Relaxed surfaces of CoNi2 (P63/mmc)

Miller indices refer to the conventional cell with roughly a = 2.5 Å, c = 12.2 Å. A slab's termination, or an adsorbate's site, needn't be the most stable one. Unless it was free, the lattice is the bulk crystal's, which may come from another functional.

A (0001) slab (2 Co and 4 Ni atoms, net moment 6.8 μB), relaxed in r2SCAN:
6
Lattice="2.46 0 0 -1.23 2.1304 0 0 0 24.0939" pbc="T T F"
Ni 1.23 0.71 7.024
Co 0 0 9.011
Ni 1.23 0.71 11.028
Ni 0 1.42 13.066
Co 0 0 15.083
Ni 0 1.42 17.07

A (10-10) slab (10 Co and 20 Ni atoms, net moment 33.7 μB), relaxed in r2SCAN:
30
Lattice="2.46 0 0 0 12.1128 0 0 0 24.6721" pbc="T T F"
Co 0 3.028 7.125
Ni 1.23 1.027 7.784
Ni 1.23 5.03 7.784
Ni 0 7.057 8.461
Ni 0 11.112 8.461
Co 1.23 9.085 9.086
Co 1.23 3.028 9.175
Ni 0 1.024 9.887
Ni 0 5.032 9.887
Ni 1.23 7.081 10.549
Ni 1.23 11.088 10.549
Co 0 9.085 11.216
Co 0 3.028 11.316
Ni 1.23 1.02 12.004
Ni 1.23 5.036 12.004
Ni 0 7.077 12.669
Ni 0 11.092 12.669
Co 1.23 9.085 13.356
Co 1.23 3.028 13.456
Ni 0 1.025 14.123
Ni 0 5.032 14.123
Ni 1.23 7.081 14.785
Ni 1.23 11.089 14.785
Co 0 9.085 15.497
Co 0 3.028 15.586
Ni 1.23 1.001 16.211
Ni 1.23 5.056 16.211
Ni 0 7.083 16.888
Ni 0 11.086 16.888
Co 1.23 9.085 17.547

A (10-11) slab (10 Co and 20 Ni atoms, net moment 33.9 μB), relaxed in r2SCAN:
30
Lattice="2.46 0 0 1.23 12.2987 0 0 0 23.462" pbc="T T F"
Co 2.46 2.955 7.096
Ni 1.23 7.119 7.119
Ni 1.23 0.867 7.411
Ni 1.23 11.054 7.749
Ni 1.23 4.836 8.022
Co 2.46 8.952 8.04
Co 1.23 2.609 9.114
Ni 2.46 6.701 9.117
Ni 2.46 0.509 9.484
Ni 2.46 10.674 9.807
Ni 2.46 4.464 10.144
Co 1.23 8.583 10.136
Co 2.46 2.245 11.224
Ni 1.23 6.351 11.211
Ni 1.23 0.143 11.57
Ni 1.23 10.31 11.892
Co 2.46 8.209 12.238
Ni 1.23 4.103 12.251
Co 1.23 1.871 13.326
Ni 2.46 5.989 13.318
Ni 1.23 12.079 13.655
Ni 2.46 9.945 13.978
Ni 2.46 3.752 14.345
Co 1.23 7.845 14.348
Co 2.46 1.501 15.422
Ni 1.23 5.617 15.44
Ni 2.46 11.698 15.713
Ni 1.23 9.586 16.051
Ni 1.23 3.335 16.343
Co 2.46 7.499 16.366

A (20-21) slab (20 Co and 40 Ni atoms, net moment 67.8 μB), relaxed in r2SCAN:
60
Lattice="2.46 0 0 1.23 24.3191 0 0 0 25.1617" pbc="T T F"
Co 2.46 2.988 7.145
Ni 1.23 0.942 7.642
Ni 1.23 19.227 7.829
Ni 1.23 4.926 7.965
Co 2.46 15.078 8.137
Ni 1.23 23.191 8.152
Ni 1.23 13.022 8.616
Co 2.46 21.126 8.607
Ni 2.46 6.89 8.801
Ni 1.23 17.028 8.912
Ni 2.46 10.939 9.12
Co 1.23 2.818 9.189
Co 1.23 8.863 9.58
Ni 2.46 0.762 9.741
Ni 2.46 18.976 9.856
Ni 2.46 4.753 10.062
Co 1.23 14.898 10.177
Ni 2.46 22.986 10.236
Ni 2.46 12.836 10.709
Co 1.23 20.933 10.727
Ni 1.23 6.74 10.883
Ni 2.46 16.834 11.058
Ni 1.23 10.735 11.198
Co 2.46 2.634 11.325
Co 2.46 8.681 11.703
Ni 1.23 0.576 11.852
Ni 1.23 18.802 11.973
Ni 1.23 4.577 12.169
Co 2.46 14.714 12.309
Ni 1.23 22.802 12.345
Ni 1.23 12.65 12.816
Co 2.46 20.738 12.852
Ni 2.46 6.556 12.993
Ni 1.23 16.65 13.189
Ni 2.46 10.557 13.31
Co 1.23 2.452 13.458
Co 1.23 8.499 13.837
Ni 2.46 0.398 13.964
Ni 2.46 18.618 14.104
Ni 2.46 4.393 14.279
Co 1.23 14.519 14.435
Ni 2.46 22.617 14.453
Ni 2.46 12.466 14.926
Co 1.23 20.554 14.984
Ni 1.23 6.38 15.1
Ni 2.46 16.476 15.306
Ni 1.23 10.371 15.421
Co 2.46 2.27 15.582
Ni 1.23 0.194 16.042
Co 2.46 8.315 15.973
Ni 1.23 18.424 16.25
Ni 1.23 4.243 16.36
Ni 1.23 22.43 16.545
Co 2.46 14.327 16.555
Ni 1.23 12.261 17.009
Co 2.46 20.375 17.024
Ni 2.46 6.207 17.197
Ni 1.23 16.225 17.333
Ni 2.46 10.192 17.519
Co 1.23 8.145 18.017
